Relaxed structures from a DFT study of an adlayer of atomic Br on Sc/Si-terminated ScSi(010) (axes c < a < b)

They can include metastable forms and reference structures, such as a clean host or a free molecule. Learned potentials proposed many of the starting structures, and made any amorphous part.

A slab (11 Br, 32 Sc and 32 Si atoms), relaxed in rev-vdW-DF2 with the first 32 atoms held:
75
Lattice="10.8048 0 0 -0.896 10.7675 0 0 0 22.5" pbc="T T F"
Sc 0.619 0.673 6
Sc 6.022 0.673 6
Sc 3.096 3.365 6
Sc 8.499 3.365 6
Sc 0.171 6.057 6
Sc 5.574 6.057 6
Sc 2.648 8.749 6
Sc 8.051 8.749 6
Si 3.321 0.673 6.562
Si 8.723 0.673 6.562
Si 0.395 3.365 6.562
Si 5.798 3.365 6.562
Si 2.873 6.057 6.562
Si 8.275 6.057 6.562
Si -0.053 8.749 6.562
Si 5.35 8.749 6.562
Si 4.559 2.019 8.182
Si 9.961 2.019 8.182
Si 1.634 4.711 8.182
Si 7.036 4.711 8.182
Si 4.111 7.403 8.182
Si 9.514 7.403 8.182
Si 1.186 10.095 8.182
Si 6.588 10.095 8.182
Sc 1.858 2.019 8.744
Sc 7.26 2.019 8.744
Sc 4.335 4.711 8.744
Sc 9.738 4.711 8.744
Sc 1.41 7.403 8.744
Sc 6.812 7.403 8.744
Sc 3.887 10.095 8.744
Sc 9.289 10.095 8.744
Sc 9.514 7.402 10.944
Sc 4.559 2.018 11.02
Sc 9.962 2.018 10.962
Sc 1.661 4.686 10.976
Sc 7.06 4.735 10.967
Sc 4.111 7.402 10.963
Sc 1.162 10.068 10.967
Sc 6.562 10.118 10.977
Si 9.764 4.708 11.441
Si 1.414 7.375 11.441
Si 6.809 7.428 11.44
Si 9.263 10.095 11.441
Si 1.845 1.993 11.532
Si 7.273 2.043 11.532
Si 4.359 4.725 11.534
Si 3.863 10.079 11.533
Si 0.519 0.63 13.04
Si 5.995 0.698 13.047
Si 3.123 3.338 13.047
Si 8.6 3.406 13.039
Si 0.229 6.004 12.998
Si 5.609 6.159 13.04
Si 2.614 8.645 13.04
Si 7.993 8.8 12.998
Sc 8.339 6.126 13.864
Sc -0.117 8.678 13.864
Sc 3.16 0.501 14.039
Sc 5.958 3.535 14.038
Sc 8.622 0.761 14.2
Sc 0.496 3.276 14.199
Sc 2.968 5.964 14.197
Sc 5.254 8.84 14.198
Br 9.513 7.402 15.809
Br 2.265 2.046 15.865
Br 6.851 1.991 15.865
Br 4.342 4.301 15.859
Br 7.395 5.1 15.943
Br 0.826 9.705 15.942
Br 3.88 10.502 15.861
Br 1.136 5.17 15.996
Br 7.086 9.636 15.998
Br 9.96 2.021 16.112
Br 4.112 7.402 16.111

A slab (11 Br, 32 Sc and 32 Si atoms), relaxed in rev-vdW-DF2 with the first 32 atoms held:
75
Lattice="10.8048 0 0 -0.896 10.7675 0 0 0 22.5" pbc="T T F"
Sc 0.619 0.673 6
Sc 6.022 0.673 6
Sc 3.096 3.365 6
Sc 8.499 3.365 6
Sc 0.171 6.057 6
Sc 5.574 6.057 6
Sc 2.648 8.749 6
Sc 8.051 8.749 6
Si 3.321 0.673 6.562
Si 8.723 0.673 6.562
Si 0.395 3.365 6.562
Si 5.798 3.365 6.562
Si 2.873 6.057 6.562
Si 8.275 6.057 6.562
Si -0.053 8.749 6.562
Si 5.35 8.749 6.562
Si 4.559 2.019 8.182
Si 9.961 2.019 8.182
Si 1.634 4.711 8.182
Si 7.036 4.711 8.182
Si 4.111 7.403 8.182
Si 9.514 7.403 8.182
Si 1.186 10.095 8.182
Si 6.588 10.095 8.182
Sc 1.858 2.019 8.744
Sc 7.26 2.019 8.744
Sc 4.335 4.711 8.744
Sc 9.738 4.711 8.744
Sc 1.41 7.403 8.744
Sc 6.812 7.403 8.744
Sc 3.887 10.095 8.744
Sc 9.289 10.095 8.744
Sc 4.561 2.021 10.945
Sc 7.034 4.708 10.945
Sc 9.969 2.023 10.974
Sc 1.626 4.706 10.975
Sc 4.114 7.41 10.975
Sc 9.504 7.393 10.968
Sc 1.195 10.104 10.968
Sc 6.584 10.086 10.974
Si 1.871 2.03 11.498
Si 7.269 2.01 11.468
Si 4.326 4.719 11.468
Si 9.724 4.699 11.498
Si 1.414 7.399 11.485
Si 6.802 7.388 11.498
Si 3.897 10.109 11.498
Si 9.286 10.098 11.484
Si 0.589 0.716 13.021
Si 0.201 6.014 13.021
Si 2.694 8.722 13.022
Si 8.005 8.775 13.021
Si 6.085 0.68 13.056
Si 8.497 3.301 13.056
Si 3.098 3.428 13.057
Si 5.51 6.049 13.056
Sc 3.337 0.689 13.84
Sc 5.799 3.366 13.773
Sc 8.261 6.041 13.84
Sc -0.053 8.751 13.821
Sc 8.78 0.617 14.235
Sc 2.813 6.108 14.236
Sc 0.393 3.364 14.545
Sc 5.347 8.747 14.545
Br 1.994 1.549 15.82
Br 9.596 5.176 15.824
Br 7.287 7.303 15.821
Br 1.116 7.667 15.781
Br 9.579 9.824 15.784
Br 3.406 10.189 15.823
Br 9.555 2.125 16.241
Br 5.79 3.357 16.207
Br 2.036 4.601 16.243
Br 4.25 7.005 16.242
Br 6.444 10.488 16.241

A slab (11 Br, 32 Sc and 32 Si atoms), relaxed in rev-vdW-DF2 with the first 32 atoms held:
75
Lattice="10.8048 0 0 -0.896 10.7675 0 0 0 22.5" pbc="T T F"
Sc 0.619 0.673 6
Sc 6.022 0.673 6
Sc 3.096 3.365 6
Sc 8.499 3.365 6
Sc 0.171 6.057 6
Sc 5.574 6.057 6
Sc 2.648 8.749 6
Sc 8.051 8.749 6
Si 3.321 0.673 6.562
Si 8.723 0.673 6.562
Si 0.395 3.365 6.562
Si 5.798 3.365 6.562
Si 2.873 6.057 6.562
Si 8.275 6.057 6.562
Si -0.053 8.749 6.562
Si 5.35 8.749 6.562
Si 4.559 2.019 8.182
Si 9.961 2.019 8.182
Si 1.634 4.711 8.182
Si 7.036 4.711 8.182
Si 4.111 7.403 8.182
Si 9.514 7.403 8.182
Si 1.186 10.095 8.182
Si 6.588 10.095 8.182
Sc 1.858 2.019 8.744
Sc 7.26 2.019 8.744
Sc 4.335 4.711 8.744
Sc 9.738 4.711 8.744
Sc 1.41 7.403 8.744
Sc 6.812 7.403 8.744
Sc 3.887 10.095 8.744
Sc 9.289 10.095 8.744
Sc 4.135 7.425 10.936
Sc 6.581 10.108 10.939
Sc 4.561 2.047 10.98
Sc 9.973 2.038 10.973
Sc 1.626 4.698 10.989
Sc 7.037 4.722 10.991
Sc 9.524 7.4 10.992
Sc 1.191 10.083 10.964
Si 9.278 10.115 11.411
Si 7.276 2.023 11.456
Si 4.324 4.739 11.477
Si 1.437 7.378 11.454
Si 6.811 7.42 11.489
Si 3.896 10.124 11.511
Si 1.871 2.014 11.565
Si 9.733 4.708 11.586
Si 0.628 0.561 13.003
Si 6.009 0.766 13.03
Si 5.54 6.094 13.04
Si 2.636 8.753 12.97
Si 8.081 8.784 12.995
Si 8.441 3.297 13.104
Si 3.154 3.397 13.065
Si 0.221 6.094 13.068
Sc 8.771 0.647 13.896
Sc 5.417 8.854 13.912
Sc 0.422 3.358 14.012
Sc 5.771 3.386 14.039
Sc 8.235 6.108 14.067
Sc 0.03 8.725 14.096
Sc 2.882 6.26 14.155
Br 1.911 10.524 15.38
Br 9.801 4.725 15.724
Br 6.615 4.971 15.946
Br 8.881 7.959 15.91
Br 6.553 10.439 15.899
Br 1.283 7.374 16.014
Br 4.519 7.617 15.969
Br 10.622 1.538 16.09
Br 2.234 4.285 16.179
Br 5.05 2.117 16.412
Sc 2.52 1.783 16.848
Br 2.307 1.329 19.21

A slab (12 Br, 32 Sc and 32 Si atoms), relaxed in rev-vdW-DF2 with the first 32 atoms held:
76
Lattice="10.8048 0 0 -0.896 10.7675 0 0 0 22.5" pbc="T T F"
Sc 0.619 0.673 6
Sc 6.022 0.673 6
Sc 3.096 3.365 6
Sc 8.499 3.365 6
Sc 0.171 6.057 6
Sc 5.574 6.057 6
Sc 2.648 8.749 6
Sc 8.051 8.749 6
Si 3.321 0.673 6.562
Si 8.723 0.673 6.562
Si 0.395 3.365 6.562
Si 5.798 3.365 6.562
Si 2.873 6.057 6.562
Si 8.275 6.057 6.562
Si -0.053 8.749 6.562
Si 5.35 8.749 6.562
Si 4.559 2.019 8.182
Si 9.961 2.019 8.182
Si 1.634 4.711 8.182
Si 7.036 4.711 8.182
Si 4.111 7.403 8.182
Si 9.514 7.403 8.182
Si 1.186 10.095 8.182
Si 6.588 10.095 8.182
Sc 1.858 2.019 8.744
Sc 7.26 2.019 8.744
Sc 4.335 4.711 8.744
Sc 9.738 4.711 8.744
Sc 1.41 7.403 8.744
Sc 6.812 7.403 8.744
Sc 3.887 10.095 8.744
Sc 9.289 10.095 8.744
Sc 4.538 1.994 11.002
Sc 9.964 2.03 10.962
Sc 1.639 4.698 10.994
Sc 7.059 4.733 11.002
Sc 4.124 7.398 10.994
Sc 9.511 7.404 10.97
Sc 1.184 10.096 10.97
Sc 6.577 10.091 10.962
Si 7.258 2.02 11.393
Si 1.415 7.397 11.45
Si 1.843 2.006 11.463
Si 4.341 4.705 11.54
Si 9.752 4.717 11.511
Si 6.823 7.418 11.463
Si 3.881 10.079 11.511
Si 9.276 10.106 11.483
Si 6.105 0.644 12.988
Si 0.541 0.721 13.027
Si 3.049 3.326 13.046
Si 8.534 3.282 12.988
Si 0.233 6.06 13.023
Si 5.608 6.106 13.046
Si 2.649 8.685 13.023
Si 7.995 8.821 13.027
Sc 5.935 3.238 13.811
Sc -0.055 8.749 13.837
Sc 3.119 0.62 14.019
Sc 8.31 6.26 14.019
Sc 2.86 6.068 14.156
Sc 8.623 0.764 14.265
Sc 0.613 3.213 14.663
Sc 5.518 8.541 14.663
Br 4.56 4.503 15.516
Br 9.251 4.467 15.588
Br 4.088 10.597 15.586
Br 9.745 7.601 15.866
Br 1.006 9.846 15.866
Br 6.959 2.294 15.967
Br 2.59 2.124 16.108
Br 6.767 6.663 16.109
Br 1.448 5.189 16.227
Br 3.618 7.547 16.229
Br 10.229 1.48 16.263
Br 7.145 9.871 16.264

A slab (12 Br, 32 Sc and 32 Si atoms), relaxed in rev-vdW-DF2 with the first 32 atoms held:
76
Lattice="10.8048 0 0 -0.896 10.7675 0 0 0 22.5" pbc="T T F"
Sc 0.619 0.673 6
Sc 6.022 0.673 6
Sc 3.096 3.365 6
Sc 8.499 3.365 6
Sc 0.171 6.057 6
Sc 5.574 6.057 6
Sc 2.648 8.749 6
Sc 8.051 8.749 6
Si 3.321 0.673 6.562
Si 8.723 0.673 6.562
Si 0.395 3.365 6.562
Si 5.798 3.365 6.562
Si 2.873 6.057 6.562
Si 8.275 6.057 6.562
Si -0.053 8.749 6.562
Si 5.35 8.749 6.562
Si 4.559 2.019 8.182
Si 9.961 2.019 8.182
Si 1.634 4.711 8.182
Si 7.036 4.711 8.182
Si 4.111 7.403 8.182
Si 9.514 7.403 8.182
Si 1.186 10.095 8.182
Si 6.588 10.095 8.182
Sc 1.858 2.019 8.744
Sc 7.26 2.019 8.744
Sc 4.335 4.711 8.744
Sc 9.738 4.711 8.744
Sc 1.41 7.403 8.744
Sc 6.812 7.403 8.744
Sc 3.887 10.095 8.744
Sc 9.289 10.095 8.744
Sc 1.628 4.716 10.937
Sc 4.541 2.003 10.995
Sc 9.954 2.032 10.959
Sc 7.048 4.721 10.969
Sc 4.135 7.426 10.983
Sc 9.517 7.407 10.957
Sc 1.218 10.12 10.98
Sc 6.587 10.094 11.004
Si 4.316 4.708 11.419
Si 1.425 7.409 11.428
Si 9.315 10.127 11.4
Si 1.846 2.041 11.524
Si 7.239 1.999 11.525
Si 9.747 4.705 11.543
Si 6.836 7.428 11.473
Si 3.899 10.092 11.588
Si 0.605 0.642 13.004
Si 3.129 3.395 13.004
Si 0.263 6.104 13.039
Si 5.535 6.085 12.966
Si 2.629 8.657 13.047
Si 8.076 8.851 13.031
Si 6.026 0.687 13.139
Si 8.446 3.314 13.072
Sc 8.383 6.031 13.787
Sc -0.036 8.785 13.798
Sc 5.733 3.445 13.91
Sc 8.803 0.68 14.039
Sc 2.932 5.977 13.993
Sc 0.271 3.467 14.084
Br 6.742 7.531 15.038
Br 3.148 1.287 15.501
Br 9.183 5.016 15.931
Br 4.803 5.189 15.949
Br 10.343 1.79 15.97
Br 1.66 4.617 16.123
Sc 5.467 0.083 16.196
Br -0.269 8.634 16.233
Br 3.592 8.56 16.287
Br 6.524 2.611 16.419
Br 7.064 10.317 16.462
Sc 3.902 3.082 17.326
Br 4.657 0.812 18.599
Br 3.325 4.187 19.407

A slab (12 Br, 32 Sc and 32 Si atoms), relaxed in rev-vdW-DF2 with the first 32 atoms held:
76
Lattice="10.8048 0 0 -0.896 10.7675 0 0 0 22.5" pbc="T T F"
Sc 0.619 0.673 6
Sc 6.022 0.673 6
Sc 3.096 3.365 6
Sc 8.499 3.365 6
Sc 0.171 6.057 6
Sc 5.574 6.057 6
Sc 2.648 8.749 6
Sc 8.051 8.749 6
Si 3.321 0.673 6.562
Si 8.723 0.673 6.562
Si 0.395 3.365 6.562
Si 5.798 3.365 6.562
Si 2.873 6.057 6.562
Si 8.275 6.057 6.562
Si -0.053 8.749 6.562
Si 5.35 8.749 6.562
Si 4.559 2.019 8.182
Si 9.961 2.019 8.182
Si 1.634 4.711 8.182
Si 7.036 4.711 8.182
Si 4.111 7.403 8.182
Si 9.514 7.403 8.182
Si 1.186 10.095 8.182
Si 6.588 10.095 8.182
Sc 1.858 2.019 8.744
Sc 7.26 2.019 8.744
Sc 4.335 4.711 8.744
Sc 9.738 4.711 8.744
Sc 1.41 7.403 8.744
Sc 6.812 7.403 8.744
Sc 3.887 10.095 8.744
Sc 9.289 10.095 8.744
Sc 4.558 2.018 10.962
Sc 9.96 2.018 10.969
Sc 1.633 4.71 10.969
Sc 7.035 4.709 10.962
Sc 4.11 7.402 10.969
Sc 9.512 7.402 10.962
Sc 1.185 10.093 10.963
Sc 6.587 10.094 10.969
Si 1.864 2.012 11.485
Si 7.252 2.024 11.485
Si 4.341 4.703 11.487
Si 9.73 4.716 11.488
Si 1.402 7.408 11.485
Si 6.818 7.395 11.485
Si 3.879 10.1 11.488
Si 9.295 10.087 11.488
Si 0.686 0.611 13.039
Si 5.954 0.735 13.039
Si 3.163 3.301 13.039
Si 8.43 3.426 13.039
Si 5.641 5.994 13.039
Si 0.103 6.119 13.039
Si 8.117 8.685 13.039
Si 2.579 8.809 13.039
Sc 8.717 0.677 13.766
Sc 0.399 3.36 13.766
Sc 2.867 6.06 13.767
Sc 5.354 8.743 13.766
Sc 3.311 0.68 14.63
Sc 5.803 3.358 14.634
Sc 8.265 6.063 14.631
Sc -0.048 8.741 14.633
Br 7.6 1.704 15.785
Br 1.515 2.333 15.785
Br 10.069 4.404 15.765
Br 4 5.017 15.767
Br 1.749 7.088 15.784
Br 6.468 7.716 15.786
Br 4.218 9.788 15.764
Br 8.955 10.401 15.766
Br 4.557 2.018 16.6
Br 7.035 4.71 16.601
Br 9.511 7.402 16.6
Br 1.184 10.094 16.599

A slab (32 Sc and 32 Si atoms), relaxed in rev-vdW-DF2 with the first 32 atoms held:
64
Lattice="10.8048 0 0 -0.896 10.7675 0 0 0 22.5" pbc="T T F"
Sc 0.619 0.673 6
Sc 6.022 0.673 6
Sc 3.096 3.365 6
Sc 8.499 3.365 6
Sc 0.171 6.057 6
Sc 5.574 6.057 6
Sc 2.648 8.749 6
Sc 8.051 8.749 6
Si 3.321 0.673 6.562
Si 8.723 0.673 6.562
Si 0.395 3.365 6.562
Si 5.798 3.365 6.562
Si 2.873 6.057 6.562
Si 8.275 6.057 6.562
Si -0.053 8.749 6.562
Si 5.35 8.749 6.562
Si 4.559 2.019 8.182
Si 9.961 2.019 8.182
Si 1.634 4.711 8.182
Si 7.036 4.711 8.182
Si 4.111 7.403 8.182
Si 9.514 7.403 8.182
Si 1.186 10.095 8.182
Si 6.588 10.095 8.182
Sc 1.858 2.019 8.744
Sc 7.26 2.019 8.744
Sc 4.335 4.711 8.744
Sc 9.738 4.711 8.744
Sc 1.41 7.403 8.744
Sc 6.812 7.403 8.744
Sc 3.887 10.095 8.744
Sc 9.289 10.095 8.744
Sc 4.559 2.019 10.939
Sc 9.961 2.019 10.94
Sc 1.634 4.711 10.94
Sc 7.036 4.711 10.94
Sc 4.111 7.403 10.94
Sc 9.514 7.403 10.94
Sc 1.186 10.095 10.94
Sc 6.588 10.095 10.94
Si 1.858 2.02 11.496
Si 7.26 2.018 11.496
Si 4.334 4.71 11.496
Si 9.737 4.711 11.496
Si 1.41 7.403 11.496
Si 6.812 7.403 11.496
Si 3.888 10.095 11.496
Si 9.29 10.095 11.496
Si 0.619 0.673 13.158
Si 6.021 0.674 13.159
Si 3.097 3.364 13.158
Si 8.499 3.364 13.158
Si 0.171 6.057 13.157
Si 5.573 6.057 13.158
Si 2.649 8.749 13.158
Si 8.051 8.749 13.157
Sc 3.319 0.671 13.572
Sc 8.722 0.673 13.573
Sc 0.396 3.365 13.573
Sc 5.799 3.367 13.572
Sc 2.872 6.056 13.573
Sc 8.275 6.057 13.573
Sc -0.053 8.749 13.573
Sc 5.35 8.749 13.573
